Relaxed structures from a DFT study of interstitial C next to interstitial F in Si (Fd-3m)

They can include metastable forms, forms that only their symmetry keeps from distorting, and reference structures, such as a clean host or a free molecule. Many lattices were held, and may come from another functional. Learned potentials proposed many of the starting structures, and made any amorphous part.

A supercell with the defect (1 C, 1 F and 216 Si atoms, charge -1), relaxed in r2SCAN:
218
Lattice="16.3327 0 0 0 0 16.3327 0 -16.3327 0" pbc="T T T"
Si 14.19 -1.931 0.392
Si 11.756 -15.833 0.463
Si 0.648 -15.671 0.686
Si 6.131 -15.655 0.684
Si 8.95 -13.033 0.701
Si 3.399 -12.933 0.684
Si 14.277 -12.944 0.673
Si 0.68 -10.21 0.682
Si 6.157 -10.24 0.689
Si 11.571 -10.216 0.683
Si 3.404 -7.488 0.685
Si 8.849 -7.482 0.684
Si 14.291 -7.482 0.678
Si 6.127 -4.764 0.682
Si 0.649 -4.733 0.663
Si 11.589 -4.729 0.687
Si 3.398 -2.042 0.678
Si 8.861 -2.027 0.674
C 12.975 -0.717 1.004
Si 15.562 -3.312 1.92
Si 10.387 -14.469 2
Si 4.768 -14.291 2.041
Si 2.038 -11.571 2.048
Si 7.544 -11.627 2.03
Si 12.932 -11.578 2.044
Si 4.778 -8.862 2.038
Si 10.208 -8.851 2.041
Si 15.652 -8.844 2.039
Si 2.023 -6.106 2.023
Si 7.487 -6.123 2.048
Si 12.93 -6.121 2.04
Si 4.761 -3.402 2.039
Si 2.038 -0.68 2.041
Si 7.495 -0.682 2.044
Si 15.613 -14.305 2.056
Si 10.218 -3.365 2.058
Si 12.997 -0.761 2.759
F 14.147 -1.906 3.148
Si 8.875 -15.661 3.398
Si 3.401 -15.65 3.399
Si 11.578 -12.96 3.398
Si 0.667 -12.94 3.399
Si 6.134 -12.932 3.4
Si 3.403 -10.206 3.402
Si 8.848 -10.218 3.399
Si 14.291 -10.208 3.402
Si 0.675 -7.474 3.397
Si 6.122 -7.488 3.402
Si 11.566 -7.485 3.398
Si 3.389 -4.759 3.396
Si 8.853 -4.753 3.4
Si 14.28 -4.735 3.374
Si 0.649 -2.03 3.374
Si 6.124 -2.041 3.401
Si 14.343 -15.453 3.684
Si 11.362 -2.099 3.687
Si 7.502 -14.293 4.749
Si 10.211 -11.586 4.748
Si 15.636 -6.102 4.74
Si 2.019 -3.385 4.739
Si 2.044 -14.287 4.765
Si 4.77 -11.565 4.757
Si 15.652 -11.564 4.769
Si 7.482 -8.854 4.757
Si 2.041 -8.836 4.756
Si 12.929 -8.845 4.76
Si 4.753 -6.124 4.755
Si 10.204 -6.128 4.766
Si 7.479 -3.402 4.769
Si 4.762 -0.679 4.76
Si 12.901 -14.163 4.921
Si 12.898 -3.462 4.858
Si 10.077 -0.651 4.922
Si 15.709 -0.649 4.857
Si 6.13 -15.653 6.117
Si 3.407 -12.924 6.117
Si 8.847 -12.931 6.125
Si 0.684 -10.201 6.119
Si 6.123 -10.207 6.125
Si 11.569 -10.214 6.115
Si 3.4 -7.484 6.124
Si 8.839 -7.493 6.116
Si 14.289 -7.475 6.113
Si 0.671 -4.755 6.113
Si 6.115 -4.769 6.12
Si 3.391 -2.04 6.113
Si 0.728 -15.635 6.182
Si 11.551 -15.636 6.186
Si 14.304 -12.852 6.217
Si 11.551 -4.815 6.184
Si 8.765 -2.056 6.218
Si 14.29 -2.043 6.164
Si 4.771 -14.287 7.474
Si 10.191 -14.273 7.524
Si 15.667 -14.275 7.513
Si 2.047 -11.563 7.479
Si 7.485 -11.568 7.484
Si 12.925 -11.517 7.536
Si 10.204 -8.855 7.474
Si 4.762 -8.845 7.485
Si 15.652 -8.834 7.473
Si 12.929 -6.157 7.517
Si 2.034 -6.118 7.476
Si 7.48 -6.13 7.479
Si 4.75 -3.403 7.473
Si 10.191 -3.417 7.513
Si 15.656 -3.406 7.502
Si 2.073 -0.678 7.515
Si 7.432 -0.675 7.539
Si 12.928 -0.679 7.515
Si 6.123 -12.929 8.845
Si 3.403 -10.207 8.848
Si 8.845 -10.207 8.845
Si 0.681 -7.484 8.841
Si 6.123 -7.488 8.848
Si 3.4 -4.765 8.841
Si 3.428 -15.647 8.855
Si 8.826 -15.648 8.869
Si 14.295 -15.643 8.859
Si 0.696 -12.915 8.859
Si 11.563 -12.91 8.869
Si 14.297 -10.17 8.865
Si 11.563 -7.513 8.855
Si 8.83 -4.78 8.857
Si 14.292 -4.775 8.855
Si 0.69 -2.043 8.854
Si 6.085 -2.049 8.865
Si 11.559 -2.047 8.859
Si 2.064 -14.281 10.205
Si 7.471 -14.284 10.222
Si 12.93 -14.282 10.211
Si 4.765 -11.568 10.21
Si 10.202 -11.554 10.222
Si 15.662 -11.546 10.201
Si 2.042 -8.845 10.206
Si 7.486 -8.848 10.21
Si 12.929 -8.843 10.22
Si 4.762 -6.125 10.206
Si 10.199 -6.147 10.204
Si 15.655 -6.133 10.21
Si 2.049 -3.405 10.21
Si 7.464 -3.412 10.2
Si 12.929 -3.409 10.208
Si 4.759 -0.677 10.221
Si 10.199 -0.68 10.211
Si 15.659 -0.679 10.208
Si 14.299 -12.908 11.549
Si 8.824 -2.05 11.549
Si 6.109 -15.651 11.576
Si 11.568 -15.651 11.564
Si 0.701 -15.647 11.551
Si 3.414 -12.929 11.582
Si 8.841 -12.924 11.572
Si 0.687 -10.205 11.575
Si 6.127 -10.21 11.572
Si 11.567 -10.192 11.577
Si 3.403 -7.487 11.569
Si 8.845 -7.496 11.582
Si 14.294 -7.499 11.566
Si 0.688 -4.772 11.562
Si 6.122 -4.77 11.575
Si 11.563 -4.785 11.551
Si 3.415 -2.045 11.566
Si 14.293 -2.044 11.563
Si 10.204 -14.287 12.917
Si 15.671 -14.27 12.885
Si 2.047 -11.568 12.937
Si 7.486 -11.569 12.94
Si 12.937 -11.55 12.91
Si 15.656 -8.851 12.934
Si 4.765 -8.848 12.931
Si 12.928 -6.151 12.904
Si 2.045 -6.127 12.931
Si 7.485 -6.13 12.937
Si 4.768 -3.405 12.934
Si 10.187 -3.421 12.886
Si 15.661 -3.411 12.909
Si 2.07 -0.677 12.904
Si 7.468 -0.686 12.91
Si 12.932 -0.681 12.915
Si 4.767 -14.29 12.953
Si 10.208 -8.847 12.952
Si 8.823 -15.658 14.25
Si 14.32 -15.624 14.229
Si 11.572 -12.907 14.248
Si 14.299 -4.807 14.237
Si 0.725 -2.051 14.235
Si 11.54 -2.071 14.229
Si 3.395 -15.652 14.305
Si 0.68 -12.931 14.29
Si 6.138 -12.934 14.312
Si 3.409 -10.209 14.297
Si 8.85 -10.221 14.31
Si 14.292 -10.21 14.295
Si 0.684 -7.491 14.292
Si 6.125 -7.493 14.297
Si 11.568 -7.477 14.306
Si 3.408 -4.768 14.292
Si 8.848 -4.763 14.291
Si 6.127 -2.043 14.296
Si 12.915 -3.455 15.539
Si 15.711 -0.662 15.535
Si 12.949 -14.256 15.57
Si 15.655 -6.128 15.639
Si 2.046 -3.405 15.638
Si 10.177 -0.698 15.573
Si 2.021 -14.296 15.671
Si 7.51 -14.306 15.658
Si 4.769 -11.573 15.659
Si 10.223 -11.592 15.657
Si 15.651 -11.576 15.658
Si 7.49 -8.851 15.659
Si 2.046 -8.849 15.655
Si 12.931 -8.848 15.656
Si 4.767 -6.128 15.655
Si 10.214 -6.101 15.672
Si 7.494 -3.4 15.658
Si 4.765 -0.681 15.656
